Relaxed structures: amorphous Sb33Ge14Se53

A learned potential made each cell by melting and quenching, and DFT then relaxed it at 0 K.

A cell of the glass, with its volume free (Ge14Sb32Se52), relaxed in r2SCAN+rVV10:
98
Lattice="14.3546 0 0 0 14.3546 0 0 0 14.3546" pbc="T T T"
Se 5.002 11.894 0.015
Sb 4.398 0.109 0.508
Se 9.816 6.269 0.515
Se 13.241 8.003 0.54
Se 11.919 11.478 0.917
Ge 11.128 2.681 0.97
Se 12.203 0.634 1.139
Se 13.002 4.19 1.16
Sb 10.921 8.992 1.234
Sb 1.81 6.614 1.386
Se 8.415 11.02 1.401
Sb 14.347 12.054 1.52
Sb 2.495 9.55 1.773
Sb 1.073 1.387 1.935
Sb 6.451 5.169 1.89
Se 4.423 6.815 2.134
Sb 9.577 13.312 2.122
Se 9.417 3.011 2.577
Se 2.935 13.974 2.603
Sb 10.335 5.473 3.208
Se 2.09 3.378 3.33
Se 0.569 10.321 3.388
Se 7.305 14.044 3.395
Se 5.939 3.21 3.473
Se 7.885 6.369 3.744
Se 5.306 9.92 3.812
Se 11.194 8.438 3.884
Sb 13.661 0.3 3.963
Sb 8.769 9.364 4.163
Se 13.946 6.061 4.314
Se 10.047 11.674 4.794
Sb 4.896 12.279 4.842
Se 12.788 2.525 4.895
Ge 0.388 3.866 4.884
Ge 8.337 13.239 5.357
Sb 4.527 4.093 5.467
Sb 5.377 8.089 5.637
Se 1.395 14.342 5.756
Sb 5.152 1.308 6.039
Sb 10.126 4.499 6.16
Se 9.681 0.541 6.304
Sb 2.672 11.34 6.503
Sb 7.879 2.475 6.704
Sb 14.265 6.827 6.787
Se 6.672 12.207 6.763
Sb 7.943 8.818 6.894
Se 13.095 9.131 6.942
Se 1.394 3.854 7.096
Ge 8.301 6.169 7.186
Se 3.547 8.967 7.25
Se 6.189 4.995 7.501
Ge 1.59 1.474 7.558
Se 12.119 5.464 7.729
Se 13.506 12.294 8.313
Sb 4.009 1.123 8.644
Ge 10.98 7.632 8.597
Sb 4.081 12.585 8.726
Sb 0.37 10.078 8.856
Se 10.113 10.857 9.188
Sb 10.562 13.45 9.202
Se 0.078 1.398 9.449
Se 10.791 2.598 9.379
Sb 8.204 2.364 9.629
Se 8.935 6.203 9.575
Se 0.653 6.611 9.782
Se 8.106 14.142 9.906
Sb 6.728 7.927 10.053
Ge 0.189 13.467 10.086
Se 3.764 5.179 10.418
Ge 12.763 7.34 10.476
Se 2.174 12.21 10.515
Se 4.468 9.562 11.166
Se 13.482 9.563 11.232
Ge 11.119 10.709 11.43
Ge 5.143 11.922 11.637
Sb 11.831 2.03 11.698
Sb 1.457 5.134 11.769
Ge 5.381 6.295 11.774
Se 7.767 11.429 11.84
Se 5.691 1.244 11.903
Sb 3.255 2.148 11.929
Se 12.572 5.485 12.055
Sb 11.054 13.638 12.11
Ge 7.961 8.978 12.171
Se 13.639 13.19 12.238
Se 10.254 8.494 12.291
Se 7.21 4.92 12.384
Se 1.758 7.273 13.196
Se 2.37 0.088 13.288
Se 9.982 3.029 13.257
Sb 4.546 8.274 13.52
Sb 6.341 2.96 13.836
Se 3.804 3.621 14.097
Se 1.321 10.696 14.11
Ge 7.381 12.257 14.087
Se 8.268 0.04 14.275
Ge 12.081 6.027 14.313
Se 7.065 8.471 14.29

A cell of the glass, with its volume free (Ge14Sb34Se54), relaxed in r2SCAN+rVV10:
102
Lattice="14.4862 0 0 0 14.4862 0 0 0 14.4862" pbc="T T T"
Se 4.344 4.679 0.281
Se 12.432 12.224 0.264
Se 6.357 1.281 0.472
Ge 11.91 7.578 0.485
Sb 1.174 3.369 0.633
Se 0.957 8.397 0.616
Ge 8.473 2.32 0.701
Sb 10.376 10.921 1.192
Se 13.717 1.825 1.547
Se 4.069 10.921 1.47
Se 6.841 8.134 1.641
Ge 5.645 3.232 1.659
Se 10.053 1.035 1.937
Se 7.813 4.165 2.067
Se 10.416 6.445 2.153
Se 12.473 9.375 2.179
Se 2.446 14.139 2.294
Sb 11.95 4.311 2.531
Sb 1.524 11.683 2.574
Se 7.66 12.666 2.593
Se 14.137 5.704 2.743
Ge 4.933 9.024 2.664
Se 3.297 7.37 3.068
Ge 0.418 0.58 3.18
Sb 2.241 4.034 3.327
Se 4.481 2.512 3.556
Sb 8.249 0.351 3.825
Sb 5.346 12.425 3.766
Se 13.715 13.142 3.869
Sb 11.321 8.243 4.259
Se 5.765 9.982 4.692
Se 1.076 2.212 4.88
Sb 7.93 7.405 4.919
Se 0.57 9.013 4.981
Se 2.626 11.662 5.001
Se 10.359 13.94 5.032
Se 5.948 5.672 5.25
Sb 13.773 6.589 5.274
Se 12.163 10.636 5.285
Sb 9.751 11.446 5.321
Se 9.661 5.591 5.691
Sb 2.957 7.991 5.669
Se 11.594 2.574 5.924
Se 6.304 13.49 6.1
Ge 13.703 3.781 6.181
Sb 7.675 3.986 6.222
Se 1.935 5.724 6.237
Sb 0.758 12.986 6.313
Sb 4.089 0.257 6.467
Sb 14.406 10.282 7.353
Ge 7.586 8.242 7.497
Se 8.834 0.903 7.657
Se 7.315 10.658 7.677
Ge 4.073 11.022 7.735
Se 12.486 14.015 7.895
Se 5.055 2.033 8.113
Sb 9.653 11.744 8.215
Se 2.836 13.198 8.241
Sb 11.251 1.855 8.372
Se 13.23 6.988 8.413
Se 2.203 9.548 8.402
Se 14.273 3.149 8.493
Se 5.395 7.965 8.475
Sb 4.786 5.444 8.709
Se 10.838 9.458 8.828
Ge 7.25 1.873 9.158
Sb 7.549 4.555 9.152
Sb 11.051 5.617 9.152
Sb 0.628 5.489 9.389
Sb 8.984 7.646 9.702
Ge 13.064 13.525 10.147
Se 5.229 11.389 10.152
Se 13.756 11.3 10.288
Ge 7.35 10.2 10.666
Se 0.381 0.406 10.846
Sb 4.571 14.47 10.966
Se 7.111 0.617 11.141
Se 10.866 13.957 11.094
Se 4.093 5.883 11.227
Se 1.354 8.48 11.449
Sb 11.621 9.918 11.487
Ge 9.495 11.803 11.485
Se 3.322 2.191 11.728
Sb 11.479 6.624 11.76
Ge 13.925 5.52 11.899
Se 13.127 3.3 12.539
Sb 5.821 4.389 12.494
Sb 4.284 10.823 12.573
Se 9.393 2.634 13.031
Se 7.513 6.272 13.039
Sb 14.444 9.868 13.2
Se 6.718 10.041 13.154
Sb 1.577 6.615 13.278
Se 4.827 13.269 13.29
Sb 0.276 14.278 13.377
Se 1.52 11.958 13.606
Se 8.942 12.734 13.764
Sb 11.079 14.281 13.848
Sb 11.191 4.421 13.897
Ge 5.722 7.717 13.942
Se 10.033 9.02 13.935
Sb 2.788 1.186 14.095

A cell of the glass, with its volume free (Ge14Sb32Se52), relaxed in r2SCAN+rVV10:
98
Lattice="14.4005 0 0 0 14.4005 0 0 0 14.4005" pbc="T T T"
Se 11.194 5.246 0.229
Se 7.137 5.864 0.171
Sb 5.374 14.369 0.193
Se 8.155 10.324 0.281
Sb 0.753 12.698 0.345
Se 9.038 14.188 0.456
Ge 11.022 1.175 0.61
Se 0.305 8.656 0.893
Se 4.714 9.041 0.9
Ge 9.817 11.921 0.856
Sb 9.391 6.91 1.145
Se 3.402 12.491 1.108
Se 1.012 4.731 1.386
Ge 11.413 3.445 1.728
Sb 12.236 9.091 1.669
Sb 6.082 10.868 1.91
Sb 4.088 3.902 1.952
Sb 13.997 2.598 2.214
Se 12.412 0.048 2.283
Se 3.089 1.563 2.667
Sb 0.91 6.985 2.838
Se 6.346 3.074 3.055
Se 9.855 11.825 3.248
Sb 8.473 5.644 3.648
Se 12.857 6.743 3.581
Sb 12.902 11.072 3.679
Se 10.225 3.643 3.755
Sb 10.236 14.366 3.8
Se 6.433 13.997 3.856
Ge 4.97 1.529 4.196
Se 7.673 8.855 4.197
Se 4.199 7.371 4.274
Se 0.599 9.626 4.55
Se 4.291 10.918 4.737
Se 2.327 4.487 4.894
Ge 5.609 8.955 5.304
Se 11.428 9.716 5.317
Sb 1.335 13.398 5.399
Se 13.55 2.369 5.482
Ge 5.767 12.573 5.604
Sb 9.5 7.378 5.719
Ge 13.264 8.052 5.722
Se 11.514 13.395 5.834
Ge 13.55 0.179 6.389
Sb 3.894 5.913 6.402
Se 7.774 11.734 6.511
Sb 1.715 2.718 6.717
Se 11.593 5.541 6.743
Sb 5.763 1.697 6.831
Sb 1.433 10.905 6.814
Se 8.127 3.866 6.94
Sb 10.643 3.107 7.311
Se 1.882 7.331 7.315
Se 4.736 13.685 7.495
Se 5.435 8.738 7.67
Se 13.33 11.174 7.775
Sb 7.937 6.251 7.937
Ge 2.258 14.277 7.874
Se 4.152 3.01 8.209
Se 9.028 0.667 8.268
Se 0.426 3.959 8.624
Se 9.288 9.526 8.713
Sb 6.869 10.679 8.702
Sb 12.65 8.705 8.791
Sb 10.785 13.228 8.871
Sb 13.203 0.528 9.053
Sb 10.654 6.3 9.11
Ge 1.632 5.906 9.194
Se 2.226 12.297 9.437
Se 10.882 3.72 9.858
Se 3.811 5.621 10.125
Sb 14.147 12.357 10.08
Ge 8.483 0.764 10.615
Se 0.362 7.152 10.747
Se 6.25 14.356 10.666
Se 7.068 4.523 10.832
Se 12.093 9.724 11.117
Sb 9.485 9.737 11.304
Se 9.961 13.453 11.391
Sb 3.435 7.786 11.501
Se 6.081 8.287 11.613
Se 4.531 11.462 11.899
Sb 8.834 3.064 12.03
Se 9.666 7.157 12.008
Se 0.66 3.589 12.205
Ge 7.391 6.442 12.266
Sb 3.819 1.042 12.414
Sb 6.716 12.626 12.638
Se 12.189 1.085 12.944
Se 1.053 10.948 12.967
Se 1.278 0.325 13.094
Sb 0.372 5.963 13.238
Sb 4.808 3.602 13.474
Se 2.911 6.523 13.74
Ge 14.177 2.121 13.863
Ge 3.428 10.646 13.898
Se 7.001 2.21 13.965
Se 11.832 11.241 14.272

A cell of the glass, with its volume free (Ge14Sb34Se54), relaxed in r2SCAN+rVV10:
102
Lattice="14.6319 0 0 0 14.6319 0 0 0 14.6319" pbc="T T T"
Se 2.624 3.405 0.107
Se 6.534 2.462 0.412
Se 12.646 6.494 0.567
Se 11.188 2.832 0.817
Se 8.831 5.946 0.81
Sb 13.199 12.457 0.838
Se 2.007 7.153 0.861
Se 2.274 11.313 0.873
Ge 10.945 5.078 1.432
Se 5.719 13.203 1.43
Se 2.622 0.31 1.541
Ge 7.331 4.323 1.728
Ge 6.705 0.668 2
Se 7.113 9.597 1.986
Se 5.555 5.848 2.052
Se 9.01 0.047 2.282
Sb 9.099 11.219 2.455
Se 10.586 9.041 2.588
Sb 0.939 1.941 2.684
Sb 4.017 4.002 3.057
Sb 1.721 5.804 3.083
Se 14.407 9.099 3.076
Sb 0.081 11.74 3.185
Sb 10.304 2.241 3.365
Se 3.65 9.697 3.393
Sb 4.033 13.686 3.417
Se 13.539 0.505 3.777
Se 7.939 3.385 3.823
Se 11.316 5.106 3.829
Ge 5.936 9.917 4.011
Se 5.673 0.984 4.104
Ge 12.286 9.446 4.215
Se 12.509 11.744 4.725
Sb 9.435 6.706 4.823
Se 2.219 1.494 4.941
Sb 3.274 7.549 4.86
Se 6.52 12.016 4.981
Se 14.558 4.152 5.296
Se 4.75 4.681 5.52
Sb 10.611 0.075 5.665
Sb 0.593 8.124 5.726
Se 6.533 8.431 5.779
Sb 14.43 1.633 5.992
Sb 11.635 7.898 6.363
Se 9.571 10.56 6.666
Sb 12.607 5.122 6.834
Sb 1.111 10.773 6.786
Sb 8.45 2.714 7.034
Se 11.024 2.249 7.088
Ge 3.014 3.739 7.066
Sb 7.022 10.64 7.177
Sb 8.297 5.614 7.296
Se 8.683 14.073 7.313
Se 3.541 10.088 7.534
Se 4.766 1.843 7.596
Se 1.691 6.783 7.938
Se 12.172 13.036 8.174
Se 2.048 13.672 8.243
Se 10.367 5.676 8.905
Se 14.519 10.029 8.923
Sb 4.908 4.306 8.991
Ge 3.948 0.201 9.132
Sb 10.416 9.985 9.077
Sb 14.126 6.036 9.176
Ge 10.146 13.751 9.198
Se 0.131 3.525 9.251
Se 6.001 13.617 9.314
Se 8.247 8.563 9.426
Sb 14.536 14.588 9.517
Se 8.059 2.393 9.603
Sb 2.711 8.723 9.554
Se 5.007 7.235 9.723
Ge 9.486 4.08 10.434
Se 9.326 11.913 10.506
Sb 13.416 12.093 10.46
Ge 10.525 0.691 11.135
Se 4.881 10.592 11.07
Ge 3.523 1.029 11.375
Se 11.343 2.938 11.353
Ge 1.138 3.45 11.408
Ge 8.821 7.622 11.544
Sb 3.856 3.653 11.574
Se 11.187 7.694 11.722
Sb 6.213 12.749 11.733
Se 1.121 0.948 11.787
Se 8.02 5.383 11.817
Se 2.307 6.57 12.028
Se 1.363 11.771 11.967
Se 12.353 14.243 12.239
Sb 4.893 6.755 12.279
Se 8.691 0.471 12.668
Se 14.243 4.601 12.89
Se 4.524 14.315 13.028
Se 7.873 8.898 13.332
Sb 5.278 9.441 13.319
Sb 1.403 9.703 13.604
Sb 13.161 10.35 13.581
Ge 1.628 5.331 14.021
Sb 1.123 13.281 14.196
Sb 11.139 8.417 14.314
Se 9.351 11.734 14.52
Sb 10.376 14.185 14.493

A cell of the glass, with its volume free (Ge14Sb32Se52), relaxed in r2SCAN+rVV10:
98
Lattice="14.4094 0 0 0 14.4094 0 0 0 14.4094" pbc="T T T"
Se 10.227 11.601 0.044
Se 6.601 1.764 0.305
Se 2.631 11.354 0.325
Ge 4.592 3.022 0.418
Sb 8.066 3.967 0.381
Sb 4.663 9.745 0.574
Ge 11.556 4.36 0.713
Se 6.417 11.729 0.817
Se 2.661 1.986 1.224
Sb 11.193 14.287 1.361
Se 5.183 5.031 1.476
Ge 1.303 8.419 1.591
Se 13.97 6.485 1.661
Sb 2.646 5.318 2.399
Se 13.041 10.385 2.581
Se 0.463 13.602 2.689
Sb 8.664 14.298 2.823
Se 12.035 1.916 2.921
Sb 11.252 6.867 2.931
Sb 1.843 11.339 2.898
Ge 12.658 12.711 3.004
Se 9.321 10.246 3.274
Se 6.656 7.244 3.437
Se 4.186 12.506 3.415
Se 2.871 7.597 3.474
Se 8.62 4 3.664
Sb 2.966 1.566 3.977
Se 5.867 1.541 4.207
Ge 8.806 6.67 4.233
Sb 11.499 9.369 4.421
Ge 9.496 12.309 4.458
Sb 10.046 1.856 4.55
Se 3.259 4.066 4.724
Se 14.306 4.582 4.662
Sb 6.454 3.823 5.196
Sb 11.812 5.098 5.214
Se 11.749 12.832 5.251
Sb 0.055 1.659 5.394
Sb 6.356 8.512 5.771
Se 1.192 11.412 5.831
Se 14.282 8.251 6.019
Sb 4.472 12.102 5.954
Se 8.373 11.665 6.477
Sb 6.783 13.773 6.455
Se 4.395 6.97 6.623
Se 8.438 7.137 6.565
Se 3.276 14.348 6.617
Ge 0.848 13.656 6.667
Ge 13.601 10.44 6.929
Sb 1.178 4.984 6.959
Sb 12.234 7.177 7.199
Sb 7.772 2.65 7.621
Se 1.15 2.475 7.674
Se 11.676 1.552 7.779
Sb 9.673 14.353 8.394
Se 13.505 5.387 8.494
Sb 5.136 3.135 8.741
Se 9.337 4.489 8.69
Se 5.9 9.673 8.776
Ge 4.641 7.657 8.88
Se 0.647 12.683 8.879
Se 11.304 12.338 8.952
Se 6.196 13.427 9.013
Sb 4.068 0.53 9.246
Ge 10.78 2.822 9.618
Se 9.772 8.538 9.717
Se 6.17 6.114 9.928
Se 2.556 7.537 9.934
Sb 13.151 13.977 10.017
Se 13.135 9.152 10.216
Se 9.598 1.092 10.774
Sb 7.465 8.823 10.862
Se 12.49 3.707 10.976
Se 3.044 12.525 11.336
Sb 6.004 2.111 11.351
Ge 11.106 9.525 11.425
Se 1.025 1.517 11.503
Se 7.713 11.419 11.595
Ge 0.266 10.363 11.698
Sb 10.545 12.16 11.774
Ge 2.512 8.765 12.132
Se 7.78 4.816 12.348
Se 13.244 12.53 12.256
Se 4.054 3.572 12.432
Se 4.826 9.52 12.386
Sb 5.474 5.992 12.452
Sb 13.047 1.8 12.634
Sb 4.871 13.91 12.574
Se 11.342 6.14 13.108
Sb 2.044 14.116 13.136
Sb 14.05 6.601 13.435
Se 13.789 9.28 13.787
Ge 8.07 10.746 13.891
Se 10.096 2.601 14.004
Se 8.179 8.383 13.954
Sb 10.976 8.593 14.029
Se 2.5 7.097 14.168
Se 13.808 3.511 14.398

A cell of the glass, with its volume free (Ge14Sb34Se54), relaxed in r2SCAN+rVV10:
102
Lattice="14.5217 0 0 0 14.5217 0 0 0 14.5217" pbc="T T T"
Sb 6.968 1.643 0.23
Sb 11.467 12.34 0.218
Sb 2.793 1.086 0.275
Se 14.49 3.258 0.433
Se 2.621 10.53 0.703
Se 12.639 0.264 0.805
Sb 6.402 12.731 0.974
Sb 12.618 4.837 1.339
Se 7.681 5.92 1.253
Se 10.551 3.209 1.434
Se 13.457 11.094 1.461
Ge 1.419 12.412 1.91
Sb 5.653 10.182 2.119
Se 4.289 6.804 2.17
Se 0.321 7.574 2.189
Sb 3.932 13.698 2.159
Sb 2.759 4.705 2.308
Se 4.921 3.188 2.536
Sb 11.857 9.264 2.545
Sb 8.252 9.013 2.6
Ge 9.243 4.771 2.652
Sb 2.594 8.696 2.915
Se 9.915 11.005 2.895
Se 13.779 4.021 3.625
Ge 4.042 1.305 3.781
Se 10.579 6.389 3.805
Se 1.706 1.721 3.966
Se 7.967 14.06 4.066
Se 11.677 0.744 4.204
Se 1.456 11.378 4.198
Se 8.053 3.795 4.423
Sb 13.483 12.064 4.446
Se 5.12 11.418 4.565
Ge 2.675 5.162 4.981
Se 12.651 9.714 5.088
Sb 11.922 3.171 5.158
Se 2.16 7.47 5.449
Sb 7.496 11.823 5.409
Ge 9.778 0.137 5.487
Sb 5.043 7.661 5.576
Se 5.096 0.954 5.875
Se 4.89 5.088 5.866
Ge 1.669 3.095 5.956
Sb 9.421 5.405 6.052
Se 7.891 7.619 6.123
Se 10.512 12.687 6.649
Sb 13.402 6.798 6.69
Sb 1.96 13.5 6.683
Se 13.925 12.976 6.936
Se 9.168 1.731 7.107
Sb 13.887 2.522 7.206
Sb 3.715 2.388 7.569
Se 11.216 7.679 7.711
Se 6.751 13.001 7.651
Se 4.848 8.216 8.116
Se 7.358 4.819 8.401
Se 13.81 4.783 8.431
Sb 0.582 8.436 8.416
Ge 8.918 12.521 8.428
Ge 10.999 1.044 8.63
Sb 7.273 7.521 8.737
Sb 13.383 10.75 8.68
Sb 2.789 11.582 8.71
Se 8.927 10.27 9.049
Sb 1.973 0.639 9.056
Se 2.21 5.888 9.858
Se 3.917 13.592 9.916
Se 10.579 3.198 9.957
Ge 11.777 6.648 9.962
Se 6.747 1.807 10.068
Sb 4.471 4.531 10.083
Se 0.619 11.972 10.124
Se 9.814 13.836 10.202
Ge 8.23 3.586 10.288
Se 13.596 8.433 10.565
Se 9.784 7.63 11.181
Sb 10.443 10.095 11.267
Ge 7.547 14.265 11.326
Se 5.432 6.637 11.482
Se 2.806 9.476 11.547
Se 13.3 1.608 11.563
Ge 3.094 7.139 11.677
Sb 5.998 10.453 12.093
Se 3.623 3.4 12.315
Sb 0.041 3.949 12.434
Se 8.51 4.722 12.368
Se 12.671 12.534 12.422
Ge 11.073 2.864 12.537
Se 12.3 5.182 12.712
Sb 4.836 1.098 12.782
Se 8.473 10.983 12.993
Se 8.846 0.747 13.169
Sb 0.948 10.279 13.235
Se 1.51 13.922 13.232
Se 4.968 12.505 13.328
Ge 13.711 14.492 13.284
Se 2.009 6.195 13.591
Sb 6.445 4.428 13.983
Se 5.706 8.792 14.006
Sb 14.438 7.683 14.128
Se 11.28 9.354 14.071
Sb 8.661 8.554 14.228
